Relaxed structures: Fm-3m Cu(110) on Pm-3m BaZrO3(100)

6 cells of Cu(110) on 3 of BaZrO3(100), with [1-1-2] along [010]; the film is strained by +1.8% and −4.0% in the plane and +1.8% along its normal. The learned potential PET-MAD placed the film on the substrate, for up to three pairs of terminations. DFT then relaxed up to 6 Å on each side of the interface, with the rest of the substrate held and the rest of the film rigid, and the same atoms of each slab alone.

The interface (Ba15Cu60O45Zr15), relaxed in r2SCAN+rVV10:
135
Lattice="4.1947 0 0 0 12.5841 0 0 0 46.08" pbc="T T F"
O 2.089 2.092 6.941
O 2.089 6.287 6.941
O 2.089 10.481 6.941
Ba 0.007 0.002 7.091
Ba 0.007 4.197 7.091
Ba 0.007 8.392 7.091
Zr 2.098 2.097 8.983
O 4.193 2.091 9.009
O 2.095 4.192 9.008
Zr 2.098 6.291 8.983
O 4.193 6.285 9.009
O 2.095 8.387 9.008
Zr 2.098 10.486 8.983
O 4.193 10.48 9.009
O 2.095 12.582 9.008
O 2.097 2.096 11.133
O 2.097 6.29 11.133
O 2.097 10.485 11.133
Ba 0 -0.001 11.156
Ba 0 4.194 11.156
Ba 0 8.389 11.156
O 2.097 0 13.223
O 0 2.097 13.223
Zr 2.097 2.097 13.223
O 2.097 4.195 13.223
O 0 6.292 13.223
Zr 2.097 6.292 13.223
O 2.097 8.389 13.223
O 0 10.487 13.223
Zr 2.097 10.487 13.223
Ba 0 0 15.32
O 2.097 2.097 15.32
Ba 0 4.195 15.32
O 2.097 6.292 15.32
Ba 0 8.389 15.32
O 2.097 10.487 15.32
O 2.097 0 17.418
O 0 2.097 17.418
Zr 2.097 2.097 17.418
O 2.097 4.195 17.418
O 0 6.292 17.418
Zr 2.097 6.292 17.418
O 2.097 8.389 17.418
O 0 10.487 17.418
Zr 2.097 10.487 17.418
Ba 0 0 19.515
O 2.097 2.097 19.515
Ba 0 4.195 19.515
O 2.097 6.292 19.515
Ba 0 8.389 19.515
O 2.097 10.487 19.515
O 2.098 0.001 21.615
Zr 2.084 2.094 21.609
O 4.179 2.085 21.613
O 2.09 4.187 21.602
O 0.001 6.293 21.567
Zr 2.098 6.292 21.585
O 2.107 8.397 21.606
O 0.017 10.499 21.611
Zr 2.112 10.492 21.608
O 2.027 2.087 23.737
Ba 4.156 4.213 23.714
O 2.1 6.286 23.655
Ba 0.035 8.373 23.707
O 2.173 10.502 23.734
Ba 0.004 0.002 23.764
O 0.002 6.298 25.461
Zr 2.083 6.296 25.696
O 2.284 8.391 25.749
O 2.103 0 25.758
Zr 1.962 2.124 25.785
O 4.075 2.099 25.774
O 1.915 4.195 25.76
O 0.129 10.484 25.774
Zr 2.243 10.459 25.781
Cu 0.966 4.248 27.731
Cu 3.272 8.328 27.724
Cu 3.823 2.055 27.805
Cu 0.399 10.522 27.805
Cu 2.112 12.581 27.777
Cu 2.129 6.286 28.305
Cu 1.649 2.084 29.012
Cu 3.026 4.13 29.038
Cu 1.212 8.442 29.027
Cu 2.576 10.491 29.011
Cu 0.016 12.58 29.101
Cu 0.03 6.285 29.217
Cu 3.664 2.076 30.338
Cu 0.867 4.168 30.301
Cu 3.37 8.402 30.293
Cu 0.565 10.494 30.335
Cu 2.114 12.578 30.342
Cu 2.123 6.284 30.606
Cu 1.504 2.083 31.635
Cu 2.907 4.157 31.628
Cu 1.329 8.413 31.622
Cu 2.728 10.487 31.633
Cu 0.024 6.285 31.727
Cu 0.018 12.576 31.653
Cu 3.558 2.085 32.908
Cu 0.765 4.174 32.897
Cu 3.47 8.395 32.895
Cu 0.677 10.483 32.907
Cu 2.117 12.576 32.908
Cu 2.119 6.285 32.998
Cu 1.419 2.09 34.2
Cu 2.817 4.187 34.2
Cu 0.02 6.285 34.2
Cu 1.419 8.382 34.2
Cu 2.817 10.479 34.2
Cu 0.02 12.577 34.2
Cu 3.516 2.089 35.459
Cu 0.72 4.187 35.459
Cu 2.118 6.284 35.459
Cu 3.516 8.381 35.459
Cu 0.72 10.479 35.459
Cu 2.118 12.576 35.459
Cu 1.419 2.092 36.721
Cu 2.817 4.19 36.721
Cu 0.021 6.287 36.721
Cu 1.419 8.385 36.721
Cu 2.817 10.482 36.721
Cu 0.021 12.579 36.721
Cu 3.516 2.09 38.023
Cu 0.719 4.187 38.023
Cu 2.117 6.284 38.023
Cu 3.516 8.382 38.023
Cu 0.719 10.479 38.023
Cu 2.117 12.576 38.023
Cu 1.417 2.09 39.197
Cu 2.816 4.187 39.197
Cu 0.019 6.284 39.197
Cu 1.417 8.382 39.197
Cu 2.816 10.479 39.197
Cu 0.019 12.576 39.197

The strained slab of Fm-3m Cu(110) alone (Cu60), relaxed in r2SCAN+rVV10:
60
Lattice="4.1947 0 0 0 12.5841 0 0 0 25.6" pbc="T T F"
Cu 3.521 2.091 7.132
Cu 0.724 4.188 7.131
Cu 2.123 6.286 7.131
Cu 3.522 8.383 7.131
Cu 0.725 10.481 7.132
Cu 2.123 12.578 7.132
Cu 1.424 2.091 8.303
Cu 2.822 4.188 8.302
Cu 0.026 6.285 8.302
Cu 1.424 8.383 8.302
Cu 2.822 10.48 8.303
Cu 0.026 12.578 8.303
Cu 3.522 2.091 9.626
Cu 0.725 4.189 9.626
Cu 2.123 6.285 9.626
Cu 3.521 8.382 9.626
Cu 0.725 10.48 9.626
Cu 2.123 12.578 9.627
Cu 1.424 2.091 10.891
Cu 2.822 4.188 10.89
Cu 0.026 6.285 10.891
Cu 1.424 8.383 10.89
Cu 2.822 10.48 10.891
Cu 0.026 12.577 10.891
Cu 3.521 2.091 12.166
Cu 0.725 4.188 12.166
Cu 2.123 6.285 12.166
Cu 3.521 8.383 12.166
Cu 0.725 10.48 12.166
Cu 2.123 12.578 12.166
Cu 1.424 2.091 13.435
Cu 2.822 4.188 13.435
Cu 0.026 6.285 13.435
Cu 1.424 8.383 13.435
Cu 2.822 10.48 13.435
Cu 0.026 12.578 13.435
Cu 3.522 2.09 14.695
Cu 0.725 4.188 14.695
Cu 2.123 6.285 14.695
Cu 3.522 8.382 14.695
Cu 0.725 10.48 14.695
Cu 2.123 12.577 14.695
Cu 1.425 2.094 15.957
Cu 2.823 4.191 15.957
Cu 0.026 6.288 15.957
Cu 1.425 8.386 15.957
Cu 2.823 10.483 15.957
Cu 0.026 12.58 15.957
Cu 3.521 2.091 17.258
Cu 0.725 4.188 17.258
Cu 2.123 6.285 17.258
Cu 3.521 8.383 17.258
Cu 0.725 10.48 17.258
Cu 2.123 12.577 17.258
Cu 1.423 2.091 18.433
Cu 2.821 4.188 18.433
Cu 0.025 6.285 18.433
Cu 1.423 8.383 18.433
Cu 2.821 10.48 18.433
Cu 0.025 12.578 18.433

The interface (Ba15Cu60O45Zr15), relaxed in r2SCAN+rVV10:
135
Lattice="4.1947 0 0 0 12.5841 0 0 0 46.08" pbc="T T F"
O 0.002 2.095 6.78
Zr 2.095 2.093 6.808
O 2.101 4.192 6.781
O 0.002 6.289 6.78
Zr 2.095 6.288 6.808
O 2.101 8.387 6.781
O 0.002 10.484 6.78
Zr 2.095 10.483 6.808
O 2.101 12.582 6.781
Ba 4.193 4.192 8.715
Ba 4.193 8.387 8.715
Ba 4.193 12.581 8.715
O 2.1 2.096 8.791
O 2.1 6.29 8.791
O 2.1 10.485 8.791
O 2.1 -0.001 10.903
O 0.001 2.095 10.901
Zr 2.095 2.096 10.91
O 2.1 4.194 10.903
O 0.001 6.289 10.901
Zr 2.095 6.291 10.91
O 2.1 8.388 10.903
O 0.001 10.484 10.901
Zr 2.095 10.486 10.91
Ba 0 0 12.986
O 2.097 2.097 12.986
Ba 0 4.195 12.986
O 2.097 6.292 12.986
Ba 0 8.389 12.986
O 2.097 10.487 12.986
O 2.097 0 15.083
O 0 2.097 15.083
Zr 2.097 2.097 15.083
O 2.097 4.195 15.083
O 0 6.292 15.083
Zr 2.097 6.292 15.083
O 2.097 8.389 15.083
O 0 10.487 15.083
Zr 2.097 10.487 15.083
Ba 0 0 17.18
O 2.097 2.097 17.18
Ba 0 4.195 17.18
O 2.097 6.292 17.18
Ba 0 8.389 17.18
O 2.097 10.487 17.18
O 2.097 0 19.278
O 0 2.097 19.278
Zr 2.097 2.097 19.278
O 2.097 4.195 19.278
O 0 6.292 19.278
Zr 2.097 6.292 19.278
O 2.097 8.389 19.278
O 0 10.487 19.278
Zr 2.097 10.487 19.278
O 2.105 10.513 21.347
Ba 0.002 0.006 21.353
O 2.13 2.101 21.388
Ba 4.191 4.198 21.357
O 2.072 6.271 21.379
Ba 4.182 8.378 21.354
O 2.086 8.382 23.384
Zr 2.077 10.47 23.432
O 4.193 10.505 23.404
O 2.095 0.007 23.503
O 0.034 2.098 23.473
Zr 2.117 2.093 23.511
O 2.095 4.202 23.487
Zr 2.065 6.31 23.5
O 4.16 6.285 23.485
Ba 4.108 0.008 25.448
Ba 0.026 4.175 25.374
Ba 4.093 8.332 25.547
O 2.174 10.388 25.462
O 2.273 2.152 25.608
O 1.992 6.392 25.601
Cu 1.948 10.42 27.283
Cu 1.708 6.303 27.592
Cu 2.611 2.318 27.674
Cu 1.373 0.134 28.196
Cu 4.15 4.48 28.191
Cu 4.075 10.641 28.394
Cu 1.099 8.564 28.888
Cu 3.683 6.677 29.046
Cu 0.648 2.369 29.117
Cu 2.079 4.498 29.226
Cu 3.459 0.355 29.276
Cu 2.016 10.794 29.563
Cu 3.102 8.733 30.31
Cu 2.793 2.502 30.426
Cu 1.566 6.667 30.357
Cu 1.392 0.44 30.631
Cu 0.022 4.609 30.586
Cu 4.156 10.947 30.772
Cu 3.623 6.739 31.734
Cu 0.923 8.795 31.66
Cu 0.729 2.563 31.779
Cu 2.141 4.651 31.807
Cu 3.508 0.495 31.853
Cu 2.11 10.954 31.947
Cu 1.496 6.764 33.04
Cu 2.948 8.827 33.004
Cu 1.44 0.494 33.122
Cu 2.846 2.584 33.065
Cu 0.06 4.676 33.092
Cu 0.054 10.946 33.167
Cu 3.569 0.475 34.362
Cu 0.772 2.573 34.362
Cu 2.171 4.67 34.362
Cu 3.569 6.767 34.362
Cu 0.772 8.865 34.362
Cu 2.171 10.962 34.362
Cu 1.472 0.475 35.622
Cu 2.87 2.572 35.622
Cu 0.073 4.67 35.622
Cu 1.472 6.767 35.622
Cu 2.87 8.864 35.622
Cu 0.073 10.962 35.622
Cu 3.569 0.478 36.883
Cu 0.773 2.575 36.883
Cu 2.171 4.673 36.883
Cu 3.569 6.77 36.883
Cu 0.773 8.867 36.883
Cu 2.171 10.965 36.883
Cu 1.471 0.475 38.185
Cu 2.869 2.572 38.185
Cu 0.073 4.67 38.185
Cu 1.471 6.767 38.185
Cu 2.869 8.864 38.185
Cu 0.073 10.962 38.185
Cu 3.568 0.475 39.36
Cu 0.771 2.572 39.36
Cu 2.169 4.67 39.36
Cu 3.568 6.767 39.36
Cu 0.771 8.865 39.36
Cu 2.169 10.962 39.36
